Relaxed structures: Pmmn RuB2(001) on P42/mnm SnO2(110)

5 cells of RuB2(001) on 3 of SnO2(110), with [2-10] along [1-11]; the film is strained by +1.8% and −4.5% in the plane and +0.8% along its normal. The learned potential PET-MAD placed the film on the substrate, for up to three pairs of terminations. DFT then relaxed up to 6 Å on each side of the interface, with the rest of the substrate held and the rest of the film rigid, and the same atoms of each slab alone.

The interface (60 B, 72 O, 30 Ru and 36 Sn atoms), relaxed in r2SCAN+rVV10:
198
Lattice="3.2048 6.7203 0 -6.4097 6.7203 0 0 0 44.8" pbc="T T F"
O -0.001 0 6.516
O -3.206 6.721 6.516
O -0.001 6.721 6.516
O -1.602 2.111 7.689
O -1.603 4.6 7.686
O 1.602 4.6 7.686
Sn -4.808 6.716 7.681
Sn -1.603 6.716 7.681
Sn 1.602 6.716 7.681
O -4.807 8.831 7.689
O -1.602 8.831 7.689
O -1.603 11.32 7.686
Sn -0.001 3.356 7.952
Sn -3.206 10.076 7.952
Sn -0.001 10.076 7.952
O -3.203 6.716 9.129
O 0.001 6.716 9.129
O -3.203 13.437 9.129
O 0 3.359 9.945
O -3.205 10.08 9.945
O 0 10.08 9.945
O -4.807 5.403 11.223
O -1.603 5.403 11.223
O 1.602 5.403 11.223
Sn -3.205 6.718 11.175
Sn 0 6.718 11.175
O -4.807 8.033 11.222
O -1.602 8.033 11.222
O 1.603 8.033 11.222
Sn -3.205 13.438 11.175
Sn -1.603 3.358 11.265
Sn 1.602 3.358 11.265
Sn -1.603 10.078 11.265
O -3.205 3.36 12.521
O 0 3.36 12.521
O -3.205 10.08 12.521
O 0 0 13.269
O -3.205 6.72 13.269
O 0 6.72 13.269
O -1.602 2.054 14.575
Sn -3.205 3.36 14.575
Sn 0 3.36 14.575
O -1.602 4.666 14.575
O 1.602 4.666 14.575
Sn -4.807 6.72 14.575
Sn -1.602 6.72 14.575
Sn 1.602 6.72 14.575
O -4.807 8.774 14.575
O -1.602 8.774 14.575
Sn -3.205 10.08 14.575
O -1.602 11.386 14.575
O 0 0 15.881
O -3.205 6.72 15.881
O 0 6.72 15.881
O -3.205 3.36 16.629
O 0 3.36 16.629
O -3.205 10.08 16.629
Sn 0 0 17.935
Sn -1.602 3.36 17.935
Sn 1.602 3.36 17.935
O -4.807 5.414 17.935
O -1.602 5.414 17.935
O 1.602 5.414 17.935
Sn -3.205 6.72 17.935
Sn 0 6.72 17.935
O -4.807 8.026 17.935
O -1.602 8.026 17.935
O 1.602 8.026 17.935
Sn -1.602 10.08 17.935
O -3.205 3.36 19.241
O 0 3.36 19.241
O -3.205 10.08 19.241
O 0 0 19.989
O -3.205 6.72 19.989
O 0 6.72 19.989
O -4.805 8.757 21.223
Sn -0.002 10.056 21.247
O -1.598 2.033 21.284
Sn 0.012 3.336 21.278
O -1.597 4.645 21.326
O 1.608 4.66 21.305
Sn -4.827 6.708 21.264
Sn -1.575 6.706 21.288
O -1.606 8.758 21.26
Sn -3.212 10.057 21.273
O -1.612 11.37 21.317
Sn 1.596 6.708 21.398
O -3.212 6.756 22.571
O -6.349 6.737 22.669
O -0.051 6.707 22.699
O 0.068 3.206 23.313
O -3.249 9.874 23.312
O -0.016 10.022 23.254
O 1.643 5.282 24.449
Sn -1.576 3.264 24.513
Sn -3.198 6.643 24.548
Sn -1.626 10 24.518
O 1.611 7.965 24.609
O -4.756 5.355 24.662
Sn -4.81 10.016 24.73
O -1.677 5.332 24.769
Sn -3.236 13.327 24.791
Sn 0.045 6.604 24.915
O -1.679 7.932 24.958
O -4.761 7.93 25.098
O -0.003 9.948 25.728
O -0.081 3.455 25.908
O -3.129 10.072 25.905
Ru -0.646 4.783 27.506
Ru 1.889 6.181 27.502
Ru -5.166 7.574 27.529
Ru -3.242 3.479 27.635
Ru -2.609 8.927 27.562
B -0.681 1.366 28.324
B 1.232 4.289 28.345
B -2.535 5.408 28.334
B -0.033 6.765 28.287
B -3.262 6.971 28.3
B -2.621 12.351 28.321
B -1.355 2.91 28.377
B -0.751 8.293 28.382
B -4.496 9.466 28.356
B -1.895 10.828 28.381
B -1.039 5.661 29.438
B -4.791 6.731 29.44
B 1.502 6.982 29.439
B -0.308 4.021 29.45
B -3.593 4.317 29.518
B 2.265 5.383 29.451
B -2.23 8.057 29.48
B -5.537 8.348 29.453
B 0.322 9.403 29.52
B -2.967 9.698 29.471
Ru -0.994 2.132 30.374
Ru 1.565 3.508 30.374
Ru -2.914 6.197 30.364
Ru -0.361 7.509 30.378
Ru -2.278 11.582 30.376
Ru -0.677 4.843 31.547
Ru -3.24 3.497 31.576
Ru 1.888 6.184 31.556
Ru -5.159 7.529 31.552
Ru -2.602 8.872 31.556
B -0.626 1.35 32.435
B -1.368 2.957 32.434
B 1.196 4.301 32.434
B -2.549 5.382 32.435
B 0.015 6.726 32.435
B -3.291 6.989 32.434
B -0.727 8.333 32.434
B -4.472 9.414 32.435
B -1.908 10.758 32.435
B -2.649 12.366 32.434
B -0.305 4.037 33.535
B -3.611 4.3 33.535
B 2.259 5.381 33.535
B -1.048 5.644 33.535
B -4.792 6.725 33.535
B 1.516 6.988 33.535
B -2.228 8.069 33.535
B -5.534 8.332 33.535
B 0.336 9.413 33.535
B -2.971 9.676 33.535
Ru -0.998 2.153 34.411
Ru 1.566 3.497 34.411
Ru -2.921 6.185 34.411
Ru -0.357 7.529 34.411
Ru -2.28 11.561 34.411
Ru -3.24 3.496 35.578
Ru -0.676 4.84 35.578
Ru 1.888 6.184 35.578
Ru -5.162 7.528 35.578
Ru -2.598 8.872 35.578
B -0.619 1.321 36.487
B -1.374 2.983 36.486
B 1.19 4.327 36.486
B -2.542 5.353 36.487
B 0.022 6.697 36.487
B -3.297 7.016 36.486
B -0.733 8.36 36.486
B -4.465 9.385 36.487
B -1.901 10.729 36.487
B -2.656 12.392 36.486
B -0.334 4.079 37.628
B -3.58 4.255 37.625
B 2.23 5.423 37.628
B -1.016 5.599 37.625
B -4.821 6.768 37.628
B 1.547 6.943 37.625
B -2.257 8.112 37.628
B -5.503 8.287 37.625
B 0.307 9.456 37.628
B -2.939 9.631 37.625
Ru -0.994 2.15 38.331
Ru 1.57 3.494 38.331
Ru -2.917 6.183 38.331
Ru -0.353 7.527 38.331
Ru -2.276 11.559 38.331

The strained slab of Pmmn RuB2(001) alone (60 B and 30 Ru atoms), relaxed in r2SCAN+rVV10:
90
Lattice="3.2048 6.7203 0 -6.4097 6.7203 0 0 0 24" pbc="T T F"
Ru -3.234 3.399 6.615
Ru -0.67 4.743 6.615
Ru 1.893 6.087 6.615
Ru -5.157 7.431 6.615
Ru -2.593 8.775 6.615
B -0.639 1.283 7.349
B -1.343 2.826 7.349
B 1.221 4.171 7.349
B -2.562 5.315 7.349
B 0.002 6.659 7.349
B -3.266 6.859 7.349
B -0.702 8.203 7.349
B -4.485 9.347 7.349
B -1.921 10.691 7.349
B -2.625 12.235 7.349
B -0.296 3.919 8.491
B -3.608 4.223 8.491
B 2.268 5.263 8.491
B -1.045 5.567 8.491
B -4.783 6.607 8.491
B 1.519 6.911 8.491
B -2.219 7.951 8.491
B -5.531 8.255 8.491
B 0.345 9.295 8.491
B -2.967 9.599 8.491
Ru -0.991 2.055 9.381
Ru 1.573 3.399 9.381
Ru -2.914 6.087 9.381
Ru -0.35 7.431 9.381
Ru -2.273 11.463 9.381
Ru -3.235 3.399 10.57
Ru -0.671 4.743 10.57
Ru 1.893 6.087 10.57
Ru -5.157 7.431 10.57
Ru -2.594 8.775 10.57
B -1.362 2.859 11.45
B 1.202 4.203 11.45
B -3.285 6.891 11.45
B -0.721 8.235 11.45
B -2.644 12.267 11.45
B -0.62 1.251 11.45
B -2.543 5.284 11.45
B 0.021 6.628 11.45
B -4.466 9.316 11.45
B -1.902 10.66 11.45
B -0.299 3.939 12.551
B -3.606 4.202 12.55
B 2.264 5.283 12.551
B -1.042 5.546 12.55
B -4.786 6.627 12.551
B 1.522 6.89 12.55
B -2.222 7.971 12.551
B -5.529 8.234 12.55
B 0.342 9.315 12.551
B -2.965 9.578 12.55
Ru -0.992 2.054 13.426
Ru 1.572 3.399 13.426
Ru -2.915 6.087 13.426
Ru -0.351 7.431 13.426
Ru -2.274 11.463 13.426
Ru -3.234 3.397 14.594
Ru -0.67 4.742 14.594
Ru 1.894 6.086 14.594
Ru -5.157 7.43 14.594
Ru -2.593 8.774 14.594
B -0.614 1.222 15.502
B -1.368 2.885 15.502
B 1.196 4.229 15.502
B -2.537 5.255 15.502
B 0.027 6.599 15.502
B -3.291 6.917 15.502
B -0.727 8.261 15.502
B -4.46 9.287 15.502
B -1.896 10.631 15.502
B -2.65 12.294 15.502
B -0.328 3.981 16.644
B -3.575 4.156 16.641
B 2.236 5.325 16.644
B -1.011 5.5 16.641
B -4.815 6.669 16.644
B 1.553 6.844 16.641
B -2.251 8.013 16.644
B -5.498 8.188 16.641
B 0.313 9.357 16.644
B -2.934 9.533 16.641
Ru -0.989 2.052 17.346
Ru 1.575 3.396 17.346
Ru -2.911 6.084 17.346
Ru -0.348 7.428 17.346
Ru -2.271 11.461 17.346
